Relaxed structures: P-421m BaTe3(100) on P-3m1 Sm2O2S(0001)

3 cells of BaTe3(100) on 8 of Sm2O2S(0001), with [010] along [11-20]; the film is strained by +1.5% and −2.4% in the plane and +1.1% along its normal. The learned potential PET-MAD placed the film on the substrate, for up to three pairs of terminations. DFT then relaxed up to 6 Å on each side of the interface, with the rest of the substrate held and the rest of the film rigid, and the same atoms of each slab alone.

The interface (18 Ba, 48 O, 24 S, 48 Sm and 54 Te atoms), relaxed in r2SCAN+rVV10:
192
Lattice="7.7838 0 0 0 13.482 0 0 0 57.6" pbc="T T F"
O -0.001 2.246 6.862
O 3.891 2.246 6.862
O 1.945 5.616 6.862
O 5.837 5.616 6.862
O -0.001 8.987 6.862
O 3.891 8.987 6.862
O 1.945 12.357 6.862
O 5.837 12.357 6.862
Sm 1.945 1.122 7.417
Sm 5.837 1.122 7.417
Sm 3.891 4.492 7.417
Sm 7.782 4.492 7.417
Sm 1.945 7.863 7.417
Sm 5.837 7.863 7.417
Sm 3.891 11.234 7.417
Sm 7.782 11.234 7.417
S 3.889 0.001 9.267
S 7.781 0.001 9.267
S 1.944 3.371 9.267
S 5.835 3.371 9.267
S 3.889 6.742 9.267
S 7.781 6.742 9.267
S 1.944 10.112 9.267
S 5.835 10.112 9.267
Sm 3.888 2.245 11.113
Sm 7.78 2.245 11.113
Sm 1.942 5.616 11.113
Sm 5.834 5.616 11.113
Sm 3.888 8.986 11.113
Sm 7.78 8.986 11.113
Sm 1.942 12.357 11.113
Sm 5.834 12.357 11.113
O 1.946 1.123 11.649
O 5.838 1.123 11.649
O 0 4.494 11.649
O 3.892 4.494 11.649
O 1.946 7.865 11.649
O 5.838 7.865 11.649
O 0 11.235 11.649
O 3.892 11.235 11.649
O 0 2.247 13.384
O 3.892 2.247 13.384
O 1.946 5.618 13.384
O 5.838 5.618 13.384
O 0 8.988 13.384
O 3.892 8.988 13.384
O 1.946 12.358 13.384
O 5.838 12.358 13.384
Sm 1.946 1.123 13.986
Sm 5.838 1.123 13.986
Sm 0 4.494 13.986
Sm 3.892 4.494 13.986
Sm 1.946 7.865 13.986
Sm 5.838 7.865 13.986
Sm 0 11.235 13.986
Sm 3.892 11.235 13.986
S 0 0 15.876
S 3.892 0 15.876
S 1.946 3.371 15.876
S 5.838 3.371 15.876
S 0 6.741 15.876
S 3.892 6.741 15.876
S 1.946 10.111 15.876
S 5.838 10.111 15.876
Sm 0 2.247 17.766
Sm 3.892 2.247 17.766
Sm 1.946 5.618 17.766
Sm 5.838 5.618 17.766
Sm 0 8.988 17.766
Sm 3.892 8.988 17.766
Sm 1.946 12.358 17.766
Sm 5.838 12.358 17.766
O 1.946 1.123 18.369
O 5.838 1.123 18.369
O 0 4.494 18.369
O 3.892 4.494 18.369
O 1.946 7.865 18.369
O 5.838 7.865 18.369
O 0 11.235 18.369
O 3.892 11.235 18.369
O 0 2.247 20.104
O 3.892 2.247 20.104
O 1.946 5.618 20.104
O 5.838 5.618 20.104
O 0 8.988 20.104
O 3.892 8.988 20.104
O 1.946 12.358 20.104
O 5.838 12.358 20.104
Sm 1.946 1.124 20.709
Sm 5.838 1.122 20.706
Sm 0.001 4.495 20.708
Sm 3.891 4.492 20.705
Sm 1.944 7.865 20.702
Sm 5.838 7.865 20.7
Sm 0 11.238 20.702
Sm 3.892 11.237 20.7
S 0.012 0.026 22.603
S 3.892 0.004 22.586
S 1.949 3.37 22.626
S 5.836 3.364 22.604
S 3.889 6.721 22.583
S 7.774 6.748 22.59
S 1.941 10.116 22.566
S 5.837 10.101 22.558
Sm 3.899 8.975 24.411
Sm 5.839 12.371 24.435
Sm 3.933 2.274 24.489
Sm 7.771 2.269 24.541
Sm 1.918 5.633 24.522
Sm 5.828 5.638 24.478
Sm 7.763 8.997 24.485
Sm 1.948 12.273 24.488
O 7.728 4.511 25.032
O 1.946 7.926 24.976
O 3.958 11.189 25.047
O 7.705 11.234 24.975
O 2.057 1.017 25.069
O 5.829 1.145 25.125
O 3.918 4.512 25.149
O 5.814 7.871 25.115
Te 1.651 1.975 27.347
Te 2.054 10.991 27.522
Te 1.898 6.173 27.748
Te 0.255 12.615 28.942
Te 0.246 8.076 28.97
Te 0.35 3.692 29.246
Ba 4.067 4.115 29.412
Ba 3.909 8.666 29.399
Ba 3.943 13.192 29.374
Te 6.418 10.928 30.551
Te 6.415 1.888 30.661
Te 6.355 6.572 30.673
Te 2.4 1.93 31.559
Te 2.412 6.408 31.589
Te 2.394 10.904 31.573
Ba 0.081 4.171 33.131
Ba 0.081 8.665 33.131
Ba 0.081 13.159 33.131
Te 3.975 0.231 33.153
Te 3.975 4.725 33.153
Te 3.975 9.219 33.153
Te 5.574 1.924 34.752
Te 5.574 6.418 34.752
Te 5.574 10.912 34.752
Te 1.65 1.941 35.557
Te 1.65 6.435 35.557
Te 1.65 10.929 35.557
Te 0.089 3.604 37.189
Ba 3.982 4.166 37.16
Te 0.089 8.098 37.189
Ba 3.982 8.66 37.16
Te 0.089 12.592 37.189
Ba 3.982 13.154 37.16
Te 6.271 1.913 38.783
Te 6.271 6.407 38.783
Te 6.271 10.901 38.783
Te 2.406 1.9 39.588
Te 2.406 6.394 39.588
Te 2.406 10.888 39.588
Te 3.975 0.231 41.211
Ba 0.081 4.171 41.189
Te 3.975 4.725 41.211
Ba 0.081 8.665 41.189
Te 3.975 9.219 41.211
Ba 0.081 13.159 41.189
Te 5.574 1.924 42.809
Te 5.574 6.418 42.809
Te 5.574 10.912 42.809
Te 1.65 1.941 43.614
Te 1.65 6.435 43.614
Te 1.65 10.929 43.614
Te 0.089 3.604 45.246
Ba 3.982 4.166 45.218
Te 0.089 8.098 45.246
Ba 3.982 8.66 45.218
Te 0.089 12.592 45.246
Ba 3.982 13.154 45.218
Te 6.267 1.921 46.812
Te 6.267 6.415 46.812
Te 6.267 10.909 46.812
Te 2.572 1.874 47.831
Te 2.572 6.368 47.831
Te 2.572 10.862 47.831
Ba 0.051 4.168 48.963
Ba 0.051 8.662 48.963
Ba 0.051 13.156 48.963
Te 4.256 0.215 49.487
Te 4.256 4.709 49.487
Te 4.256 9.203 49.487
Te 5.898 1.931 50.953
Te 5.898 6.425 50.953
Te 5.898 10.918 50.953

The strained slab of P-421m BaTe3(100) alone (18 Ba and 54 Te atoms), relaxed in r2SCAN+rVV10:
72
Lattice="7.7838 0 0 0 13.482 0 0 0 38.4" pbc="T T F"
Te 1.928 1.911 7.455
Te 1.929 6.405 7.456
Te 1.929 10.898 7.454
Te 0.333 3.651 8.923
Te 0.333 8.146 8.924
Te 0.333 12.638 8.922
Ba 3.906 4.168 9.429
Ba 3.907 8.662 9.429
Ba 3.906 13.156 9.429
Te 6.445 1.981 10.555
Te 6.445 6.475 10.555
Te 6.444 10.969 10.555
Te 2.354 1.92 11.594
Te 2.355 6.414 11.595
Te 2.354 10.907 11.594
Ba 0.044 4.179 13.142
Ba 0.044 8.674 13.142
Ba 0.044 13.168 13.142
Te 3.938 0.239 13.164
Te 3.938 4.733 13.164
Te 3.938 9.227 13.164
Te 5.537 1.932 14.762
Te 5.537 6.426 14.762
Te 5.537 10.92 14.762
Te 1.613 1.949 15.567
Te 1.613 6.443 15.567
Te 1.613 10.937 15.567
Te 0.051 3.612 17.199
Ba 3.945 4.174 17.171
Te 0.051 8.106 17.199
Ba 3.945 8.668 17.171
Te 0.051 12.6 17.199
Ba 3.945 13.162 17.171
Te 6.234 1.921 18.793
Te 6.234 6.415 18.793
Te 6.234 10.909 18.793
Te 2.369 1.908 19.598
Te 2.369 6.402 19.598
Te 2.369 10.896 19.598
Te 3.938 0.239 21.221
Ba 0.044 4.179 21.199
Te 3.938 4.733 21.221
Ba 0.044 8.674 21.199
Te 3.938 9.227 21.221
Ba 0.044 13.168 21.199
Te 5.537 1.932 22.82
Te 5.537 6.426 22.82
Te 5.537 10.92 22.82
Te 1.613 1.949 23.625
Te 1.613 6.443 23.625
Te 1.613 10.937 23.625
Ba 3.945 4.174 25.228
Ba 3.945 8.668 25.228
Ba 3.945 13.162 25.228
Te 0.051 3.612 25.257
Te 0.051 8.106 25.257
Te 0.051 12.6 25.257
Te 6.23 1.929 26.822
Te 6.23 6.423 26.822
Te 6.23 10.917 26.822
Te 2.535 1.883 27.841
Te 2.535 6.377 27.841
Te 2.535 10.87 27.841
Ba 0.014 4.176 28.974
Ba 0.014 8.67 28.974
Ba 0.014 13.164 28.974
Te 4.219 0.223 29.498
Te 4.219 4.717 29.498
Te 4.219 9.211 29.498
Te 5.861 1.939 30.964
Te 5.861 6.433 30.964
Te 5.861 10.927 30.964
